Relaxed structures from a DFT study of a regular Si-O bond near the interface of Si4O5N2 on Si(001)

They can include metastable forms and reference structures, such as a clean host or a free molecule. Learned potentials proposed many of the starting structures, and made any amorphous part.

A reaction's end (FH7N22O54Si154), relaxed in HSE06:
238
Lattice="11.5491 0 0 0 11.5491 0 -0.5436 -0.5228 28.8671" pbc="T T T"
O 10.913 7.267 0.163
O 3.298 11.321 0.341
O 0.389 11.354 0.329
Si 10.298 11.406 0.536
Si 9.3 3.824 0.567
O 5.15 6.029 0.611
Si 4.939 11.248 0.628
Si 2.206 3.566 0.677
Si 4.574 7.537 0.676
Si 5.184 3.287 0.829
Si 9.472 7.438 0.999
Si 2.275 7.584 1.038
Si 1.844 11.353 1.137
Si 9.566 1.785 1.829
O 5.551 8.073 1.862
Si 5.468 5.235 2.049
Si 1.803 5.526 2.047
Si 9.557 9.565 1.977
Si 5.481 1.457 2.135
Si 1.846 1.83 2.247
Si 9.381 5.506 2.224
Si 5.532 9.665 2.296
Si 1.817 9.424 2.392
Si 7.581 1.722 3.265
Si 11.358 1.863 3.42
Si 7.394 5.6 3.419
Si 11.402 5.557 3.433
Si 7.617 9.65 3.394
Si 3.654 5.565 3.522
Si 11.339 9.452 3.528
Si 3.703 1.726 3.64
Si 3.688 9.571 3.748
Si 7.495 3.648 4.737
Si 7.499 7.608 4.703
Si 7.583 -0.064 4.817
Si 11.354 7.495 4.819
Si 11.362 11.451 4.785
Si 3.702 3.688 4.923
Si 11.377 3.706 4.866
Si 3.699 7.519 4.881
Si 3.642 11.452 5.059
Si 9.404 7.535 6.137
Si 9.476 -0.1 6.191
Si 1.745 3.689 6.238
Si 5.646 3.677 6.22
Si 9.411 3.704 6.164
Si 1.734 7.537 6.188
Si 5.643 7.56 6.184
Si 5.66 11.432 6.219
Si 1.664 -0.107 6.252
Si 9.415 5.634 7.539
Si 1.705 9.482 7.529
Si 5.619 9.489 7.544
Si 9.442 9.485 7.504
Si 1.72 1.787 7.61
Si 5.626 1.771 7.592
Si 9.452 1.798 7.57
Si 1.744 5.634 7.577
Si 5.647 5.633 7.551
Si 3.677 1.762 8.912
Si 7.535 1.767 8.941
Si 3.696 5.644 8.912
Si 7.531 5.641 8.947
Si 11.351 5.642 8.921
Si 3.648 9.509 8.855
Si 7.536 9.501 8.901
Si 11.355 9.497 8.896
Si 11.362 1.789 8.955
Si 3.682 3.685 10.25
Si 3.657 7.616 10.237
Si -0.177 -0.151 10.305
Si 3.657 -0.158 10.272
Si 7.521 -0.152 10.313
Si -0.176 3.708 10.287
Si 7.519 3.692 10.269
Si -0.177 7.601 10.262
Si 7.526 7.599 10.269
Si 1.77 3.674 11.625
Si 5.593 3.693 11.617
Si 9.435 3.661 11.606
Si 1.747 7.584 11.637
Si 9.457 7.631 11.612
Si 5.575 7.679 11.592
Si 1.763 -0.159 11.675
Si 5.56 -0.147 11.651
Si 9.452 -0.142 11.672
Si 9.475 5.639 12.816
Si 5.526 5.71 12.819
Si 1.766 5.614 12.935
Si 1.748 1.767 13.043
Si 5.56 1.769 13.007
Si 9.438 1.776 13.039
Si 1.795 9.481 13.073
Si 5.603 9.538 13.098
Si 9.444 9.512 13.068
Si 7.503 5.796 14.004
Si -0.206 5.487 14.201
Si 3.697 5.687 14.293
Si -0.187 1.732 14.414
Si 7.479 1.749 14.368
Si 3.671 1.826 14.426
Si -0.16 9.442 14.399
Si 3.703 9.467 14.519
Si 7.543 9.642 14.495
Si 7.31 3.892 15.259
Si -0.131 7.384 15.525
Si 7.507 7.559 15.551
Si 3.607 3.824 15.729
Si -0.196 -0.203 15.806
Si 3.719 -0.089 15.804
Si -0.274 3.667 15.752
Si 3.729 7.477 15.862
Si 7.599 0.002 16.038
Si 9.062 3.902 16.7
Si 9.455 7.1 16.737
Si 5.617 4.462 16.781
Si 5.78 6.811 16.937
Si 1.683 6.871 16.921
Si 1.737 0.194 17.023
H 1.717 1.692 17.029
Si 1.69 4.367 17.034
Si 5.561 -0.022 17.299
N 9.284 5.457 17.387
Si 9.644 -0.057 17.47
O 8.277 2.744 17.687
O 1.407 7.811 18.246
O 5.372 10.136 18.204
O 6.052 3.96 18.32
N 5.628 1.367 18.403
H 10.398 2.458 18.36
N 9.711 7.667 18.363
F 10.72 3.362 18.549
O 1.996 3.688 18.511
O 6.308 6.998 18.485
O 9.456 10.242 18.47
O 10.188 1.074 18.613
Si 6.901 2.598 18.565
Si 9.707 6.047 18.919
Si 1.845 -0.06 19.36
O 11.175 5.647 19.448
Si 9.376 8.936 19.415
Si 4.441 9.961 19.545
N 3.56 -0.091 19.595
O 3.448 8.678 19.55
Si 1.849 8.365 19.689
Si 4.523 1.346 19.768
Si 7.149 7.074 19.873
N 1.033 1.465 19.967
Si 1.894 3.047 19.999
N 7.799 8.68 20.033
N 1.212 9.975 20.047
Si 10.877 1.264 20.141
O 7.431 2.292 20.057
N 8.505 5.948 20.112
N 3.452 2.528 20.556
O 1.42 7.127 20.725
O 10.403 8.974 20.726
Si 0.462 5.755 20.819
O 5.415 9.736 20.812
O 7.561 -0.29 20.85
O 1.296 4.313 20.925
H 6.145 6.828 20.911
O 10.618 -0.087 20.95
O 10.145 2.404 21.014
Si 7.014 9.755 21.088
Si 7.035 1.205 21.217
Si -0.068 10.123 21.183
N 5.357 1.196 21.307
Si 9.027 5.666 21.72
N 10.759 5.893 22.033
H 2.911 0.504 22.071
Si 3.867 1.614 22.053
O 8.642 4.174 22.203
Si 9.212 2.676 22.323
O 7.919 1.703 22.471
O 8.091 6.7 22.548
O 7.297 9.267 22.617
O 0.577 10.301 22.669
Si 7.215 7.809 23.318
O 5.629 7.422 23.371
O 3.943 2.035 23.628
O 10.085 2.464 23.65
H 1.245 4.729 23.734
Si 10.954 6.166 23.725
O 10.798 7.745 24.096
Si 1.004 10.869 24.155
H 7.067 4.378 24.342
N 0.847 5.453 24.314
O 2.496 -0.055 24.366
O 9.633 5.541 24.448
O 3.222 8.08 24.35
O 0.016 0.527 24.562
Si 4.703 7.505 24.696
Si 3.579 1.039 24.904
N 7.817 7.743 24.921
Si 10.48 1.643 24.974
N 0.877 9.482 25.145
N 7.108 4.948 25.173
Si 8.377 6.088 25.315
O 4.903 0.258 25.416
O 4.607 6.023 25.381
Si 10.908 8.747 25.371
O 9.781 9.893 25.482
Si 2.192 8.487 25.556
O 9.225 0.899 25.669
N 5.368 8.614 25.831
O 11.056 2.731 26.007
Si 1.339 5.534 25.966
Si 7.048 8.826 26.04
N 7.263 10.547 26.039
O 3.044 1.956 26.124
Si 5.737 5.142 26.174
O 1.802 7.06 26.219
Si 8.892 10.993 26.288
O 2.47 4.46 26.393
Si 5.914 -0.088 26.654
O 10.899 7.897 26.739
O 2.951 9.355 26.672
N 5.096 3.674 26.802
N 8.871 6.16 26.936
Si 3.403 3.287 27.014
N -0.005 5.234 27.006
Si 4.448 9.092 27.186
O 6.461 1.293 27.301
Si -0.395 3.595 27.36
O 6.301 6.024 27.425
Si 10.459 6.494 27.428
O 7.448 8.374 27.552
Si 6.066 2.746 27.934
Si 7.631 6.793 27.944
N 5.085 10.536 27.885
O 9.201 10.979 27.881
O 4.378 7.893 28.248
O 0.704 2.84 28.253
O 9.862 3.57 28.293
O 7.418 3.418 28.504
H 1.211 7.287 28.548
N 3.185 2.992 28.729

A reaction's end (FH7N22O54Si154), relaxed in HSE06:
238
Lattice="11.5491 0 0 0 11.5491 0 -0.5436 -0.5228 28.8671" pbc="T T T"
O 10.924 7.276 0.139
O 3.317 11.326 0.331
O 0.412 11.358 0.309
Si 10.32 11.415 0.506
Si 9.31 3.827 0.556
O 5.175 6.038 0.604
Si 4.957 11.252 0.619
Si 2.191 3.578 0.661
Si 4.592 7.544 0.668
Si 5.186 3.301 0.83
Si 9.489 7.447 0.984
Si 2.294 7.592 1.03
Si 1.862 11.359 1.125
Si 9.591 1.789 1.814
O 5.577 8.084 1.847
Si 5.492 5.248 2.043
Si 1.814 5.535 2.039
Si 9.586 9.576 1.959
Si 5.502 1.465 2.123
Si 1.861 1.837 2.232
Si 9.409 5.515 2.209
Si 5.559 9.674 2.286
Si 1.844 9.433 2.384
Si 7.609 1.73 3.248
Si 11.382 1.866 3.413
Si 7.425 5.61 3.406
Si 11.425 5.57 3.428
Si 7.649 9.66 3.38
Si 3.676 5.575 3.509
Si 11.368 9.463 3.519
Si 3.725 1.735 3.626
Si 3.719 9.581 3.74
Si 7.536 3.657 4.72
Si 7.54 7.618 4.691
Si 7.625 -0.052 4.802
Si 11.392 7.508 4.815
Si 11.404 11.458 4.784
Si 3.739 3.698 4.909
Si 11.414 3.714 4.855
Si 3.736 7.527 4.872
Si 3.68 -0.086 5.05
Si 9.444 7.546 6.131
Si 5.707 -0.101 6.204
Si 9.516 -0.089 6.183
Si 1.787 3.698 6.226
Si 5.691 3.689 6.2
Si 9.451 3.714 6.151
Si 1.778 7.548 6.185
Si 5.687 7.57 6.171
Si 1.712 -0.102 6.256
Si 5.701 5.641 7.537
Si 9.462 5.641 7.529
Si 1.771 9.487 7.537
Si 5.681 9.504 7.526
Si 9.493 9.496 7.497
Si 1.776 1.802 7.604
Si 5.684 1.789 7.577
Si 9.503 1.812 7.559
Si 1.793 5.64 7.571
Si -0.134 1.802 8.943
Si 3.742 1.788 8.9
Si 7.591 1.784 8.933
Si -0.15 5.648 8.911
Si 3.755 5.649 8.899
Si 7.583 5.647 8.939
Si -0.14 9.506 8.887
Si 3.733 9.52 8.856
Si 7.592 9.513 8.896
Si -0.122 7.607 10.249
Si 3.761 7.614 10.229
Si -0.113 -0.138 10.29
Si 3.742 -0.13 10.253
Si 7.588 -0.134 10.304
Si -0.121 3.715 10.283
Si 3.756 3.703 10.256
Si 7.581 3.703 10.271
Si 7.593 7.605 10.261
Si 1.844 -0.128 11.637
Si 5.636 -0.122 11.649
Si 1.832 3.694 11.614
Si 5.668 3.706 11.638
Si 9.496 3.669 11.614
Si 1.833 7.618 11.579
Si 5.67 7.647 11.62
Si 9.517 7.637 11.611
Si 9.521 -0.131 11.663
Si 9.557 5.648 12.825
Si 1.886 5.668 12.875
Si 5.686 5.689 12.903
Si 1.818 1.78 13.028
Si 5.648 1.786 13.032
Si 9.492 1.778 13.045
Si 1.87 9.508 13.013
Si 5.661 9.543 13.063
Si 9.488 9.526 13.057
Si -0.066 5.6 14.136
Si 7.668 5.716 14.15
Si 3.782 5.694 14.277
Si -0.075 9.509 14.331
Si -0.118 1.748 14.397
Si 7.558 1.722 14.423
Si 3.736 1.823 14.422
Si 3.758 9.462 14.473
Si 7.564 9.662 14.47
Si 7.622 3.792 15.483
Si 0.005 7.488 15.487
Si 0.063 3.765 15.616
Si 7.626 7.615 15.557
Si 3.77 3.829 15.711
Si -0.189 -0.192 15.792
Si 3.702 -0.118 15.774
Si 3.827 7.489 15.834
Si 7.56 -0.043 16.086
Si 9.593 4.141 16.668
Si 5.78 4.454 16.766
Si 9.615 7.352 16.754
Si 5.88 6.817 16.897
Si 1.79 6.898 16.894
Si 1.735 0.185 17.011
H 1.76 1.682 17.04
Si 1.888 4.406 17.033
N 9.456 5.703 17.263
Si 5.441 -0.105 17.351
Si 9.612 -0.112 17.44
O 7.718 2.001 17.66
H 8.596 2.169 18.043
F 9.706 3.437 18.138
O 1.412 7.785 18.224
O 5.981 3.91 18.334
O 5.197 10.069 18.26
N 9.82 7.767 18.445
O 10.123 1.053 18.518
N 5.304 1.266 18.49
O 1.97 3.698 18.522
O 6.3 6.996 18.471
O 9.368 10.255 18.508
Si 6.538 2.437 18.67
Si 9.731 6.119 18.882
Si 1.727 -0.108 19.346
O 11.123 5.502 19.422
Si 9.328 8.983 19.493
Si 4.317 9.883 19.638
Si 1.738 8.33 19.701
O 3.344 8.596 19.674
N 3.392 -0.21 19.759
Si 4.33 1.214 19.902
N 0.941 1.468 19.888
Si 7.122 7.067 19.865
Si 10.771 1.289 20.014
Si 1.83 3.015 19.996
N 7.735 8.682 20.04
N 1.053 9.933 20.005
N 8.5 5.967 20.052
O 7.146 2.317 20.152
N 3.351 2.487 20.621
O 1.294 7.086 20.705
Si 0.391 5.69 20.803
O 7.433 -0.286 20.867
O 10.563 -0.021 20.924
O 10.013 2.437 20.877
O 1.235 4.265 20.937
H 6.119 6.773 20.891
O 10.267 9.044 20.861
O 5.341 9.67 20.863
Si 6.94 9.739 21.108
Si -0.157 10.178 21.204
Si 6.879 1.182 21.303
N 5.199 1.092 21.435
Si 8.983 5.648 21.675
N 10.705 5.856 22.013
H 2.697 0.595 22.188
Si 3.732 1.628 22.153
O 8.575 4.162 22.165
Si 9.152 2.661 22.254
O 7.859 1.694 22.48
O 8.063 6.691 22.511
O 7.268 9.26 22.63
O 0.553 10.368 22.659
Si 7.201 7.791 23.309
O 5.618 7.396 23.365
O 10.079 2.428 23.552
O 3.867 2.077 23.71
H 1.224 4.719 23.706
Si 10.923 6.148 23.7
O 10.777 7.731 24.064
Si 0.993 10.884 24.16
H 7.052 4.366 24.341
N 0.826 5.444 24.286
O 3.218 8.08 24.335
O 2.491 -0.072 24.422
O 9.61 5.524 24.435
O 0.021 0.55 24.575
Si 4.696 7.502 24.689
Si 10.457 1.659 24.921
N 7.81 7.731 24.909
Si 3.554 1.037 24.964
N 0.864 9.471 25.113
N 7.092 4.941 25.169
Si 8.363 6.076 25.31
Si 10.894 8.739 25.334
O 4.905 0.274 25.422
O 4.594 6.026 25.387
O 9.776 9.895 25.443
Si 2.183 8.486 25.536
O 9.205 0.905 25.615
N 5.365 8.617 25.817
Si 1.331 5.529 25.936
O 11.012 2.76 25.954
Si 7.046 8.825 26.026
N 7.265 10.548 26.03
O 3.027 1.929 26.201
Si 5.726 5.142 26.174
O 1.792 7.055 26.19
Si 8.896 11.001 26.255
O 2.462 4.452 26.365
Si 5.922 -0.083 26.652
O 10.884 7.896 26.706
O 2.943 9.35 26.658
N 5.088 3.675 26.802
N 8.866 6.152 26.928
Si 3.394 3.296 27.027
N -0.009 5.235 26.981
Si 4.443 9.097 27.171
O 6.468 1.296 27.305
Si -0.403 3.596 27.326
O 6.301 6.027 27.419
Si 10.457 6.495 27.405
O 7.45 8.374 27.537
O 9.231 10.996 27.845
Si 6.065 2.749 27.934
Si 7.632 6.794 27.936
N 5.089 10.535 27.873
O 0.709 2.848 28.216
O 4.38 7.899 28.235
O 9.862 3.561 28.27
O 7.416 3.422 28.51
H 1.23 7.295 28.539
N 3.183 3.024 28.743

A reaction's end (FH7N22O54Si154), relaxed in r2SCAN:
238
Lattice="11.5491 0 0 0 11.5491 0 -0.5436 -0.5228 28.8671" pbc="T T T"
O 10.914 7.277 0.167
O 3.308 11.327 0.322
O 0.398 11.353 0.304
Si 10.304 11.406 0.516
Si 9.303 3.835 0.561
O 5.155 6.021 0.59
Si 4.95 11.251 0.621
Si 2.211 3.559 0.671
Si 4.578 7.533 0.651
Si 5.204 3.279 0.824
Si 9.469 7.441 1.004
Si 2.278 7.588 1.011
Si 1.851 11.354 1.12
Si 9.565 1.786 1.81
O 5.556 8.069 1.841
Si 5.477 5.233 2.035
Si 1.802 5.529 2.026
Si 9.557 9.571 1.967
Si 5.491 1.453 2.133
Si 1.845 1.826 2.238
Si 9.383 5.508 2.223
Si 5.538 9.663 2.282
Si 1.823 9.423 2.374
Si 7.588 1.722 3.26
Si 11.357 1.861 3.409
Si 7.395 5.602 3.412
Si 11.407 5.559 3.423
Si 7.619 9.652 3.388
Si 3.657 5.563 3.505
Si 11.345 9.453 3.514
Si 3.705 1.725 3.631
Si 3.692 9.569 3.735
Si 7.498 3.65 4.731
Si 7.501 7.609 4.699
Si 7.586 -0.064 4.813
Si 11.358 7.497 4.81
Si 11.364 11.45 4.777
Si 3.702 3.689 4.913
Si 11.38 3.705 4.856
Si 3.702 7.516 4.87
Si 3.644 11.449 5.048
Si 9.408 7.536 6.131
Si 1.667 -0.108 6.246
Si 9.479 -0.102 6.187
Si 1.747 3.688 6.231
Si 5.646 3.677 6.213
Si 9.415 3.705 6.159
Si 1.738 7.537 6.181
Si 5.643 7.56 6.178
Si 5.661 11.432 6.214
Si 5.649 5.633 7.547
Si 9.418 5.635 7.536
Si 1.708 9.481 7.525
Si 5.619 9.488 7.54
Si 9.445 9.484 7.502
Si 1.723 1.786 7.605
Si 5.627 1.772 7.587
Si 9.455 1.798 7.565
Si 1.746 5.634 7.572
Si 3.679 1.761 8.911
Si 7.536 1.768 8.937
Si 3.697 5.642 8.909
Si 7.532 5.639 8.944
Si 11.354 5.641 8.919
Si 3.65 9.508 8.854
Si 7.536 9.5 8.898
Si 11.357 9.495 8.895
Si 11.365 1.788 8.952
Si 3.659 7.614 10.238
Si -0.175 -0.152 10.304
Si 3.659 -0.159 10.271
Si 7.521 -0.152 10.311
Si -0.175 3.706 10.287
Si 3.683 3.685 10.251
Si 7.519 3.691 10.27
Si -0.175 7.599 10.263
Si 7.527 7.597 10.269
Si 1.772 3.671 11.628
Si 5.593 3.695 11.621
Si 9.436 3.659 11.608
Si 1.75 7.582 11.64
Si 9.458 7.627 11.613
Si 5.577 7.676 11.596
Si 1.765 -0.16 11.675
Si 5.561 -0.147 11.652
Si 9.453 -0.144 11.672
Si 9.474 5.637 12.821
Si 5.527 5.71 12.829
Si 1.767 5.611 12.94
Si 1.75 1.764 13.047
Si 5.561 1.768 13.011
Si 9.439 1.773 13.042
Si 1.798 9.48 13.076
Si 5.603 9.538 13.1
Si 9.446 9.51 13.069
Si 7.505 5.794 14.016
Si -0.207 5.483 14.206
Si 3.695 5.688 14.303
Si -0.186 1.725 14.419
Si 7.48 1.748 14.374
Si 3.672 1.825 14.433
Si -0.158 9.44 14.401
Si 3.705 9.469 14.525
Si 7.545 9.639 14.498
Si 7.308 3.888 15.269
Si -0.13 7.383 15.528
Si 7.506 7.562 15.564
Si 3.608 3.821 15.742
Si -0.194 -0.21 15.816
Si 3.724 -0.09 15.814
Si -0.271 3.659 15.758
Si 3.723 7.483 15.875
Si 7.605 -0.003 16.043
Si 9.065 3.898 16.705
Si 9.459 7.105 16.743
Si 5.617 4.46 16.798
Si 5.775 6.812 16.945
Si 1.675 6.874 16.936
Si 1.74 0.177 17.036
Si 1.689 4.364 17.047
H 1.717 1.675 17.061
Si 5.572 -0.029 17.304
N 9.289 5.455 17.387
Si 9.647 -0.061 17.479
O 8.293 2.746 17.71
O 5.384 10.124 18.21
O 6.062 3.963 18.34
O 1.383 7.816 18.258
N 5.642 1.36 18.415
H 10.416 2.458 18.364
N 9.725 7.664 18.373
O 2.001 3.681 18.521
O 6.301 6.994 18.496
O 9.46 10.244 18.492
O 10.193 1.077 18.618
Si 6.912 2.598 18.583
F 10.746 3.365 18.572
Si 9.717 6.039 18.92
Si 1.848 -0.07 19.373
O -0.36 5.642 19.446
Si 9.379 8.928 19.427
O 3.447 8.667 19.548
Si 4.446 9.948 19.55
N 3.566 -0.101 19.605
Si 1.845 8.36 19.702
Si 4.53 1.337 19.778
Si 7.148 7.06 19.881
N 1.036 1.456 19.983
Si 1.898 3.038 20.011
N 7.799 8.667 20.038
O 7.438 2.297 20.078
N 8.51 5.933 20.11
N 1.209 9.969 20.064
Si 10.877 1.264 20.151
N 3.46 2.524 20.564
O 1.425 7.12 20.739
O 10.399 8.964 20.748
O 7.568 -0.295 20.835
Si 0.467 5.744 20.826
O 5.417 9.722 20.822
O 1.3 4.301 20.939
H 6.15 6.808 20.922
O 10.606 -0.087 20.961
O 10.146 2.416 21.011
Si 7.019 9.751 21.09
Si 7.043 1.196 21.229
Si -0.076 10.122 21.197
N 5.364 1.183 21.323
Si 9.028 5.657 21.72
N 10.76 5.874 22.035
H 2.912 0.506 22.083
Si 3.872 1.613 22.064
O 8.622 4.17 22.215
Si 9.214 2.678 22.326
O 7.936 1.683 22.486
O 8.107 6.705 22.548
O 7.313 9.276 22.624
O 0.573 10.303 22.681
Si 7.231 7.813 23.321
O 5.642 7.422 23.367
O 3.942 2.043 23.639
O 10.105 2.483 23.644
Si 10.963 6.158 23.724
H 1.237 4.701 23.751
O 10.809 7.742 24.084
Si 1.01 10.874 24.164
H 7.07 4.381 24.331
N 0.863 5.454 24.314
O 3.225 8.092 24.341
O 2.509 -0.067 24.375
O 9.646 5.532 24.459
O 0.031 0.543 24.568
Si 4.706 7.511 24.687
Si 3.582 1.04 24.912
N 7.835 7.743 24.923
Si 10.49 1.66 24.971
N 7.108 4.948 25.167
N 0.877 9.487 25.152
Si 8.384 6.081 25.32
O 4.917 0.271 25.415
O 4.599 6.025 25.372
Si 10.908 8.75 25.359
O 9.788 9.907 25.446
Si 2.197 8.499 25.552
O 9.227 0.916 25.657
N 5.378 8.618 25.82
O -0.488 2.753 25.999
Si 1.35 5.543 25.968
Si 7.059 8.828 26.035
N 7.273 10.551 26.023
O 3.034 1.949 26.134
Si 5.732 5.143 26.165
O 1.81 7.071 26.219
Si 8.9 11.002 26.265
O 2.478 4.465 26.4
Si 5.933 -0.08 26.649
O 10.883 7.907 26.733
O 2.961 9.374 26.664
N 5.099 3.67 26.792
N 8.869 6.15 26.946
Si 3.406 3.284 27.016
N 0.006 5.247 27.012
Si 4.459 9.1 27.174
O 6.494 1.298 27.296
Si -0.381 3.607 27.36
O 6.293 6.032 27.414
Si 10.459 6.5 27.43
O 7.454 8.378 27.553
Si 6.082 2.751 27.924
Si 7.625 6.792 27.948
N 5.102 10.541 27.878
O 9.212 10.978 27.858
O 0.725 2.831 28.231
O 4.388 7.887 28.222
O 9.883 3.582 28.304
O 7.432 3.449 28.477
H 1.209 7.307 28.525
N 3.197 2.984 28.732

A reaction's end (FH7N22O54Si154), relaxed in r2SCAN:
238
Lattice="11.5491 0 0 0 11.5491 0 -0.5436 -0.5228 28.8671" pbc="T T T"
O 10.929 7.286 0.142
O 3.328 11.331 0.312
O 0.424 11.357 0.283
Si 10.329 11.416 0.484
Si 9.315 3.839 0.55
O 5.181 6.031 0.583
Si 4.599 7.54 0.643
Si 4.97 11.256 0.611
Si 2.196 3.571 0.652
Si 5.205 3.292 0.825
Si 9.49 7.45 0.989
Si 2.299 7.595 1.001
Si 1.872 11.359 1.108
Si 9.593 1.79 1.795
O 5.585 8.08 1.825
Si 9.589 9.582 1.948
Si 5.503 5.245 2.028
Si 1.815 5.538 2.016
Si 5.514 1.461 2.12
Si 1.863 1.833 2.224
Si 9.413 5.518 2.209
Si 5.568 9.671 2.272
Si 1.852 9.431 2.367
Si 7.618 1.729 3.243
Si 11.383 1.864 3.402
Si 7.428 5.612 3.4
Si 11.433 5.572 3.419
Si 7.653 9.661 3.373
Si 3.681 5.572 3.492
Si 11.376 9.463 3.505
Si 3.729 1.733 3.617
Si 3.725 9.577 3.726
Si 7.541 3.659 4.714
Si 7.544 7.618 4.687
Si 7.629 -0.053 4.798
Si 11.419 3.713 4.845
Si 11.398 7.51 4.806
Si 11.409 11.455 4.777
Si 3.742 3.697 4.899
Si 3.741 7.524 4.861
Si 3.686 -0.09 5.04
Si 9.458 3.713 6.146
Si 9.45 7.546 6.126
Si 1.718 -0.103 6.25
Si 5.71 -0.102 6.2
Si 9.521 -0.092 6.18
Si 1.791 3.696 6.22
Si 5.693 3.688 6.194
Si 1.784 7.547 6.179
Si 5.69 7.569 6.167
Si 5.705 5.639 7.534
Si 9.468 5.64 7.526
Si 1.776 9.485 7.535
Si 5.684 9.502 7.524
Si 9.498 9.494 7.496
Si 1.781 1.8 7.6
Si 5.687 1.789 7.573
Si 9.508 1.81 7.555
Si 1.798 5.638 7.566
Si -0.129 1.8 8.942
Si 3.747 1.787 8.901
Si 7.595 1.783 8.931
Si -0.144 5.645 8.911
Si 3.759 5.646 8.898
Si 7.588 5.644 8.938
Si -0.135 9.503 8.888
Si 3.736 9.518 8.857
Si 7.595 9.51 8.896
Si 3.764 7.61 10.231
Si -0.109 -0.139 10.291
Si 3.746 -0.13 10.255
Si 7.591 -0.136 10.303
Si -0.117 3.712 10.285
Si 3.76 3.701 10.26
Si 7.585 3.701 10.274
Si -0.116 7.603 10.252
Si 7.597 7.6 10.262
Si 1.849 -0.13 11.64
Si 1.836 3.69 11.62
Si 5.673 3.705 11.644
Si 9.5 3.665 11.619
Si 1.838 7.612 11.586
Si 5.674 7.642 11.623
Si 9.521 7.632 11.614
Si 5.64 -0.123 11.652
Si 9.524 -0.133 11.665
Si 9.559 5.644 12.834
Si 1.887 5.662 12.887
Si 5.689 5.687 12.913
Si 1.822 1.776 13.036
Si 5.653 1.784 13.04
Si 1.876 9.506 13.016
Si 9.495 1.774 13.053
Si 5.664 9.54 13.065
Si 9.493 9.523 13.058
Si -0.067 5.591 14.15
Si 7.672 5.714 14.162
Si 3.783 5.692 14.29
Si -0.07 9.504 14.333
Si -0.116 1.741 14.408
Si 7.563 1.72 14.435
Si 3.741 1.82 14.433
Si 3.763 9.462 14.48
Si 7.568 9.655 14.471
Si 7.624 3.789 15.498
Si 0.007 7.486 15.492
Si 0.059 3.753 15.636
Si 7.627 7.617 15.572
Si 3.773 3.824 15.727
Si -0.18 -0.203 15.802
Si 3.714 -0.121 15.787
Si 3.824 7.493 15.849
Si 7.57 -0.055 16.091
Si 9.591 4.132 16.693
Si 5.783 4.451 16.784
Si 9.621 7.358 16.764
Si 5.876 6.818 16.908
Si 1.785 6.9 16.91
Si 1.744 0.167 17.025
Si 1.887 4.403 17.047
H 1.768 1.663 17.071
N 9.462 5.705 17.266
Si 5.457 -0.113 17.362
Si 9.62 -0.122 17.446
O 7.739 2 17.693
H 8.617 2.148 18.088
F 9.707 3.455 18.181
O 1.391 7.787 18.238
O 5.211 10.057 18.272
O 5.991 3.915 18.357
O 10.137 1.058 18.513
N 5.32 1.261 18.507
O 1.973 3.691 18.536
O 6.29 6.991 18.486
N 9.837 7.767 18.46
O 9.368 10.262 18.536
Si 6.55 2.44 18.693
Si 9.743 6.113 18.888
Si 1.732 -0.119 19.361
O 11.139 5.492 19.421
Si 9.331 8.977 19.508
Si 4.323 9.87 19.647
Si 1.732 8.325 19.715
O 3.343 8.585 19.675
N 3.399 -0.221 19.773
Si 4.34 1.203 19.916
N 0.947 1.46 19.906
Si 7.121 7.054 19.875
Si 10.773 1.291 20.017
Si 1.838 3.006 20.011
N 7.734 8.67 20.047
N 1.049 9.928 20.024
N 8.506 5.953 20.052
O 7.147 2.329 20.183
N 3.364 2.484 20.629
O 1.298 7.078 20.722
Si 0.398 5.678 20.811
O 7.436 -0.289 20.852
O 10.549 -0.018 20.931
O 10.011 2.451 20.864
H 6.126 6.753 20.904
O 10.259 9.037 20.887
O 5.343 9.654 20.878
O 1.243 4.254 20.955
Si 6.946 9.735 21.111
Si -0.166 10.18 21.219
Si 6.887 1.174 21.319
N 5.206 1.076 21.459
Si 8.986 5.637 21.677
N 10.707 5.837 22.015
H 2.691 0.608 22.2
Si 3.737 1.63 22.166
O 8.561 4.157 22.178
Si 9.159 2.661 22.253
O 7.881 1.672 22.495
O 8.081 6.695 22.513
O 7.287 9.27 22.638
O 0.547 10.379 22.671
Si 7.22 7.796 23.313
O 5.634 7.397 23.36
O 10.11 2.438 23.536
O 3.866 2.088 23.723
H 1.214 4.688 23.723
Si 10.934 6.14 23.699
O 10.791 7.728 24.05
Si 1.003 10.891 24.17
H 7.055 4.373 24.328
N 0.843 5.444 24.284
O 3.224 8.091 24.325
O 2.511 -0.086 24.429
O 9.625 5.516 24.446
O 0.047 0.569 24.593
Si 4.702 7.507 24.679
Si 10.471 1.675 24.914
N 7.831 7.731 24.912
Si 3.561 1.037 24.972
N 0.868 9.476 25.118
N 7.095 4.941 25.163
Si 8.373 6.069 25.315
Si 10.897 8.742 25.32
O 4.924 0.286 25.419
O 4.589 6.028 25.378
O 9.786 9.91 25.404
Si 2.192 8.497 25.532
O 9.209 0.921 25.596
N 5.378 8.621 25.805
O 11.012 2.788 25.943
Si 1.344 5.537 25.937
Si 7.06 8.827 26.021
N 7.278 10.551 26.014
O 3.021 1.918 26.213
Si 5.724 5.143 26.164
O 1.803 7.065 26.189
Si 8.907 11.01 26.229
O 2.471 4.453 26.367
Si 5.944 -0.076 26.647
O 2.955 9.367 26.65
O 10.871 7.905 26.698
N 5.092 3.67 26.791
N 8.867 6.142 26.938
Si 3.399 3.291 27.028
N 0.005 5.248 26.987
Si 4.456 9.104 27.158
O 6.503 1.3 27.3
Si -0.389 3.608 27.324
O 6.295 6.034 27.408
Si 10.46 6.501 27.406
O 7.459 8.378 27.539
O 9.248 10.998 27.819
Si 6.081 2.754 27.924
Si 7.629 6.793 27.941
N 5.107 10.54 27.865
O 0.729 2.838 28.192
O 4.393 7.893 28.21
O 9.883 3.574 28.278
O 7.43 3.451 28.485
H 1.231 7.314 28.514
N 3.194 3.017 28.745
